Relaxed surfaces of BiWNaCaO6 (R3)

Miller indices refer to the conventional cell with roughly a = 5.7 Å, c = 14.9 Å. A slab's termination, or an adsorbate's site, needn't be the most stable one. Unless it was free, the lattice is the bulk crystal's, which may come from another functional.

A (01-12) slab (6 Bi, 6 Ca, 6 Na, 36 O and 6 W atoms), relaxed in r2SCAN with the first 22 atoms held:
60
Lattice="8.2001 0 0 0.3811 8.1912 0 0 0 27.2947" pbc="T T F"
O 3.322 2.489 11.602
O 7.613 6.584 11.602
O 7.446 0.554 13.093
O 3.537 4.65 13.093
O 1.114 3.274 13.199
O 5.405 7.369 13.199
Ca 6.974 2.743 13.375
W 2.939 2.805 13.434
Ca 3.064 6.839 13.375
W 7.229 6.901 13.434
O 2.64 0.992 13.912
O 6.931 5.088 13.912
O 4.809 2.487 13.96
O 0.899 6.583 13.96
Bi 4.648 0.523 15.168
Na 0.592 0.565 15.209
Bi 0.739 4.619 15.168
Na 4.883 4.661 15.209
O 2.708 3.415 15.291
O 6.999 7.51 15.291
O 7.613 2.671 15.693
O 3.703 6.766 15.693
O 6.979 2.091 7.414
O 2.919 0.114 8.541
O 7.217 4.427 8.911
Ca 2.728 2.468 8.967
W 6.901 2.644 9.034
Ca 7.072 6.697 9.074
O 4.969 2.82 9.236
O 2.721 4.948 9.359
O 1.113 7.069 9.431
W 3.058 6.802 9.516
O 0.557 2.331 9.642
O 4.909 6.402 9.586
O 6.673 0.732 9.871
Na 0.568 4.5 10.836
Bi 0.274 0.469 10.937
Bi 4.812 4.257 10.926
Na 4.773 0.546 11.155
O 3.049 7.382 11.223
O 6.626 3.208 11.276
O 3.449 0.705 17.168
O 5.438 3.534 17.347
Ca 7.357 6.916 17.308
Ca 3.075 2.907 17.405
O 7.944 4.656 17.446
W 7.201 2.872 17.51
W 3.477 6.995 17.546
O 1.388 7.536 17.454
O 6.825 1.078 17.874
O 2.923 5.291 17.995
O 0.946 2.37 18.124
O 5.211 6.725 18.078
Bi 0.875 0.538 19.175
Na 4.736 0.853 19.193
Na 1.148 4.362 19.273
O 3.13 7.799 19.384
O 6.959 3.272 19.487
Bi 5.129 4.364 19.484
O 3.777 2.891 19.644

A (01-12) slab (3 Bi, 3 Ca, 3 Na, 18 O and 3 W atoms), relaxed in r2SCAN with the first 10 atoms held:
30
Lattice="5.662 0 0 0 5.9315 0 0 0 25.8034" pbc="T T F"
O 4.741 5.242 11.602
O 4.063 2.539 11.708
Ca 2.831 0.48 11.883
W 0 3.536 11.943
O 1.105 2.068 12.421
O 1.521 4.669 12.469
Na 0 0.292 13.717
Bi 2.831 3.197 13.677
O 5.062 3.79 13.8
O 3.324 0.892 14.202
O 4.063 1.092 6.793
O 1.69 4.98 7.32
Ca 0.084 3.313 7.552
W 2.799 0.4 7.814
O 1.586 1.734 7.813
O 4.151 4.726 8.374
O 3.212 0.788 9.608
Bi 5.407 5.806 9.683
Na 2.787 3.182 9.77
O 0.494 3.719 10.014
O 1.975 2.729 15.565
O 1.141 0.115 15.877
W 2.978 0.889 16.104
Ca 0.072 3.793 16.071
O 3.865 5.275 16.422
O 4.366 2.024 16.488
Na 2.797 3.549 17.779
Bi 0.349 0.425 17.934
O 2.353 1.208 17.895
O 0.7 4.384 18.157

A (01-15) slab (5 Bi, 5 Ca, 5 Na, 30 O and 5 W atoms), relaxed in r2SCAN with the first 20 atoms held:
50
Lattice="5.662 0 0 2.831 9.5543 0 0 0 27.6069" pbc="T T F"
O 3.324 1.17 11.599
O 7.183 5.326 11.65
Ca 2.831 7.151 11.867
Bi 2.831 3.478 12.111
O 5.062 3.961 12.476
O 4.063 9.087 12.59
O 6.767 8.356 13.033
W 2.831 0.333 13.229
Na 5.662 6.195 13.444
O 1.91 2.021 13.652
O 3.324 6.531 14.139
O 4.352 1.132 14.19
Ca 5.662 2.957 14.407
Bi 2.831 8.838 14.651
O 5.062 9.321 15.017
O 6.894 4.893 15.13
O 3.936 4.162 15.573
W 2.831 5.693 15.769
Na 2.831 2.001 15.984
O 7.572 7.381 16.192
O 7.131 7.967 7.637
O 3.827 7.222 8.139
O 4.872 1.012 8.219
W 2.772 8.953 8.491
O 1.72 0.044 8.646
Na 2.831 5.306 8.645
O 6.218 5.272 9.055
Bi 5.586 7.481 9.185
Ca 2.981 1.726 9.318
O 4.072 3.651 10.03
O 7.988 8.667 10.19
O 1.164 2.969 10.513
W 5.662 4.513 10.664
O 4.66 6.124 11.002
Na 5.681 1.126 11.405
O 6.073 2.409 16.713
O 4.267 6.502 16.763
Ca 5.639 8.324 16.972
Bi 5.673 4.589 17.215
O 2.237 5.04 17.623
O 3.75 9.516 17.746
O 3.906 0.883 17.911
W 5.781 1.447 18.404
Na 2.731 7.491 18.353
O 4.921 3.292 18.914
O 6.239 7.824 19.125
O 1.625 2.096 19.256
Ca 2.891 3.814 19.293
Bi 3.221 0.136 19.875
O 5.278 0.652 20.08

A (10-14) slab (8 Bi, 8 Ca, 8 Na, 48 O and 8 W atoms), relaxed in r2SCAN with the first 32 atoms held:
80
Lattice="8.2001 0 0 0 11.324 0 0 0 26.8586" pbc="T T F"
O 5.024 2.338 11.758
O 0.518 3.431 11.8
O 5.024 7.999 11.758
O 0.518 9.093 11.8
W 6.848 2.831 11.934
W 6.848 8.493 11.934
Ca 2.683 2.831 12.02
Ca 2.683 8.493 12.02
Na 4.501 0 12.326
Na 4.501 5.662 12.326
Bi 0.358 0 12.384
Bi 0.358 5.662 12.384
O 6.55 4.43 12.913
O 6.55 10.092 12.913
O 2.327 0.921 13.169
O 2.327 6.583 13.169
O 7.231 1.726 13.429
O 7.231 7.388 13.429
O 3.156 4.141 13.797
O 3.156 9.803 13.797
O 0.733 5.168 14.718
O 0.733 10.83 14.718
O 4.428 0.6 14.76
O 4.428 6.262 14.76
W 2.558 0 14.894
W 2.558 5.662 14.894
Ca 6.593 0 14.979
Ca 6.593 5.662 14.979
Na 0.211 2.831 15.286
Bi 4.267 2.831 15.344
Na 0.211 8.493 15.286
Bi 4.267 8.493 15.344
O 2.912 11.008 7.69
O 3.361 4.861 7.785
O 6.875 2.034 8.049
Bi 5.138 2.625 8.912
Ca 7.03 0.077 9.091
O 1.065 5.498 9.1
W 2.88 5.686 9.241
Ca 6.954 5.657 9.169
O 4.877 6.479 9.163
Na 0.499 2.897 9.289
W 2.766 0.104 9.367
O 4.789 0.579 9.406
Bi 4.625 8.582 9.351
Na 0.661 8.588 9.569
O 1.026 10.865 9.624
O 2.456 1.838 9.805
O 2.654 7.561 9.753
O 6.633 9.298 10.134
O 6.606 3.786 10.226
O 3.396 10.132 10.61
O 3.237 4.685 10.668
O 7.452 1.31 10.903
O 7.458 6.954 10.872
O 2.292 1.675 15.797
O 2.305 7.314 15.86
O 6.309 9.394 16.197
O 6.329 3.805 16.278
O 2.93 4.527 16.4
O 2.989 10.219 16.376
O 7.299 7.004 16.893
O 4.596 2.262 17.507
O 6.918 0.946 17.565
O 4.573 7.949 17.616
W 6.499 2.787 17.817
O 0.123 3.135 17.816
Ca 2.265 2.524 17.892
Ca 2.135 8.628 17.877
Na 4.203 0.067 18.008
W 6.296 8.639 17.969
Na 3.713 5.893 18.081
O 0.04 9.48 18.051
Bi 8.04 5.945 18.605
O 1.871 0.49 18.7
O 1.71 6.706 18.809
O 5.737 10.024 18.915
Bi 8.152 11.264 19.12
O 6.118 3.54 19.338
O 6.812 7.552 19.387

A (11-26) slab (6 Bi, 6 Ca, 6 Na, 36 O and 6 W atoms), relaxed in r2SCAN with the first 20 atoms held:
60
Lattice="8.2001 0 0 -3.9095 8.9939 0 0 0 25.296" pbc="T T F"
O 3.022 3.176 11.236
Ca -0.845 4.979 11.554
W 3.32 5.008 11.635
O 1.495 5.532 11.639
O 3.703 0.213 11.723
O 6.999 1.058 11.703
O 5.19 4.485 11.959
Bi 5.029 2.186 12.142
Na 0.973 2.205 12.196
O 3.918 6.805 12.17
O -0.888 6.823 13.1
Ca 3.446 8.627 13.417
O 1.495 0.185 13.502
W -0.59 8.655 13.498
O -0.206 3.86 13.586
O 3.089 4.705 13.567
O 1.281 8.132 13.822
O 3.918 1.458 14.034
Bi 1.12 5.833 14.005
Na 5.264 5.852 14.06
O -1.399 5.461 7.065
O -0.409 8.454 7.818
O 7.308 1.534 7.886
Bi 0.654 3.855 7.915
Ca 2.988 6.779 8.105
O 2.62 3.367 8.19
W -1.038 6.82 8.172
O 0.875 6.005 8.266
O -2.889 7.276 8.255
Na 4.933 4 8.613
Ca 3.042 1.5 9.359
W 7.191 1.447 9.632
O 3.012 8.457 9.575
O 5.353 1.94 9.799
O -0.428 3.321 9.864
O 3.719 5.616 9.899
O 0.878 1.026 9.998
O -1.058 6.578 9.993
Bi -3.238 7.783 10.433
Na 1.11 7.615 10.677
O 5.69 3.702 14.9
O 7.352 1.461 15
Ca 3.456 3.252 15.302
W -0.82 3.378 15.318
O 3.873 7.164 15.295
O -0.817 8.334 15.457
O 1.233 2.795 15.821
O -0.164 5.122 15.848
Na 5.309 0.545 15.936
Bi 1.075 0.686 15.874
O 3.695 4.818 17.096
Ca -0.605 6.895 17.091
W 3.683 6.937 17.065
O 4.149 2.032 17.19
O -1.246 3.259 17.204
Na 1.431 4.359 17.469
O 1.875 6.666 17.452
O 3.673 8.683 17.498
O -2.801 6.66 17.727
Bi 5.04 3.532 18.165

A (0001) slab (3 Bi, 3 Ca, 3 Na, 18 O and 3 W atoms), relaxed in r2SCAN with the first 10 atoms held:
30
Lattice="5.662 0 0 -2.831 4.9034 0 0 0 29.0152" pbc="T T F"
Na 0 3.269 12.459
O 3.936 0.427 13.228
O 1.232 1.281 13.228
O 3.324 3.196 13.228
W 2.831 1.634 14.189
Bi 0 0 14.861
O 2.231 0.224 15.424
O 4.352 1.82 15.424
O 1.91 2.859 15.424
Ca 0 3.269 16.556
Na 0 0 7.695
O 0.95 1.965 8.313
O -1.604 3.098 8.313
O 0.654 4.744 8.313
W 0 3.269 9.226
Bi 2.831 1.634 9.659
O -0.74 1.904 10.528
O 1.552 3.311 10.528
O -0.813 4.592 10.528
Ca 0 0 11.505
Na 2.831 1.634 17.301
O 0.479 1.559 18.292
O -1.72 3.709 18.292
O 1.241 4.538 18.292
W 0 0 19.272
Bi 0 3.269 19.801
O 1.542 0.21 20.481
O 4.709 1.23 20.481
O 2.242 3.463 20.481
Ca 2.831 1.634 21.444

A (10-17) slab (6 Bi, 6 Ca, 6 Na, 36 O and 6 W atoms), relaxed in r2SCAN with the first 24 atoms held:
60
Lattice="5.662 0 0 -2.831 12.466 0 0 0 27.7361" pbc="T T F"
O -1.31 7.538 11.816
Na 2.831 0.531 12.015
O 4.063 2.66 12.099
Ca 2.831 11.158 12.149
O 1.105 3.445 12.439
O 2.231 9.003 12.45
W 2.831 7.218 13.024
Bi 0 8.985 13.055
O 3.324 5.404 13.286
O -0.921 11.085 13.351
O 1.521 12.039 13.763
Na 0 5.031 13.962
O 1.232 7.161 14.046
Ca 2.831 3.192 14.096
O 2.231 1.037 14.397
O -1.726 7.945 14.386
Bi 0 1.02 15.002
W 0 11.718 14.971
O 0.493 9.904 15.233
O 4.741 3.119 15.297
O 1.521 4.073 15.71
Na 2.831 9.532 15.909
Ca 0 7.693 16.043
O -1.599 11.661 15.993
O -0.631 11.44 8.036
O 1.571 9.758 8.393
O -0.888 8.474 8.619
Bi 2.576 11.626 8.707
Ca 2.798 1.025 8.967
W -0.142 9.998 9.16
O 4.788 1.911 9.415
O 1.708 2.616 9.985
O -1.885 10.658 10.113
O 0.992 11.798 10.132
Na 2.743 8.556 10.188
Ca -0.06 6.677 10.261
O -0.325 4.416 10.443
O 0.314 9.337 10.792
W -0.064 2.564 10.913
Bi 2.636 4.283 11.16
O 1.884 6.615 11.381
O 0.446 0.94 11.662
O 3.909 0.026 16.408
O -0.601 5.562 16.487
Na 2.785 1.985 16.938
W -0.002 3.745 16.937
Bi 2.837 5.399 17.125
O 0.484 1.889 17.244
O 2.073 7.769 17.22
O -1.155 8.759 17.792
Ca 2.755 12.124 17.797
O 4.022 3.633 17.872
O 1.055 4.441 18.299
O 2.106 10.126 18.478
W 2.738 8.243 18.923
O 3.307 6.513 19.154
Bi -0.09 9.797 19.25
Na -0.108 6.062 19.462
O 1.058 8.097 19.813
O -1.834 8.921 20.275

A (01-12) slab (9 Bi, 9 Ca, 9 Na, 54 O and 9 W atoms), relaxed in r2SCAN with the first 33 atoms held:
90
Lattice="5.9315 0 0 0 16.9859 0 0 0 27.2947" pbc="T T F"
O 4.121 5.168 11.602
O 4.121 10.83 11.602
O 4.121 16.492 11.602
O 5.769 0.921 13.093
O 5.769 6.583 13.093
O 5.769 12.245 13.093
O 3.066 1.599 13.199
O 3.066 7.261 13.199
O 3.066 12.923 13.199
W 4.063 0 13.434
Ca 1.007 2.831 13.375
W 4.063 5.662 13.434
Ca 1.007 8.493 13.375
W 4.063 11.324 13.434
Ca 1.007 14.155 13.375
O 2.595 4.557 13.912
O 2.595 10.219 13.912
O 2.595 15.881 13.912
O 5.196 4.141 13.96
O 5.196 9.803 13.96
O 5.196 15.465 13.96
Na 0.818 0 15.209
Bi 3.723 2.831 15.168
Na 0.818 5.662 15.209
Bi 3.723 8.493 15.168
Na 0.818 11.324 15.209
Bi 3.723 14.155 15.168
O 4.317 0.6 15.291
O 4.317 6.262 15.291
O 4.317 11.924 15.291
O 1.419 2.338 15.693
O 1.419 7.999 15.693
O 1.419 13.661 15.693
O 0.549 2.28 7.477
O 2.04 9.442 8.457
O 2.248 15.203 8.721
O 2.35 3.871 8.869
Ca 3.777 5.609 9.003
W 0.898 2.816 9.07
Ca 3.56 11.147 9.087
O 1.737 12.555 9.103
O 5.532 15.454 9.238
Ca 3.715 16.952 9.181
O 5.567 4.25 9.265
O 5.419 7.299 9.312
O 5.491 9.921 9.429
W 0.948 8.449 9.49
W 0.961 14.219 9.464
O 2.12 7.004 9.603
O 1.979 1.333 9.772
O 5.203 12.914 9.832
O 5.273 1.558 9.921
Bi 0.304 11.39 10.89
Bi 0.461 0.223 11.044
Na 3.527 2.856 10.995
Bi 0.46 5.386 11.03
Na 3.784 8.325 11.135
O 1.293 8.946 11.193
Na 3.829 14.163 11.24
O 1.386 14.413 11.18
O 1.084 3.395 11.282
O 0.133 15.655 17.012
O 3.092 9.474 17.079
O 2.993 15.049 17.187
O 2.997 3.575 17.303
O 0.494 4.578 17.381
O 0.404 10.266 17.442
Ca 4.255 11.347 17.362
Ca 4.128 0.118 17.491
W 1.201 2.736 17.515
Ca 4.198 5.539 17.458
W 1.207 14.332 17.458
O 5.447 2.073 17.62
W 1.431 8.393 17.555
O 2.48 6.986 18.035
O 5.784 7.589 17.994
O 5.842 13.094 18.032
O 1.978 1.017 18.127
O 2.561 12.486 18.336
Na 4.011 14.416 19.147
Na 3.981 8.232 19.21
Bi 1.114 11.268 19.172
Na 3.91 2.963 19.342
O 1.894 9.248 19.316
O 1.532 15.021 19.277
O 1.362 3.184 19.458
Bi 0.81 5.257 19.45
O 4.993 16.73 19.528
O 4.739 5.102 19.65
Bi 1.029 0.009 19.857
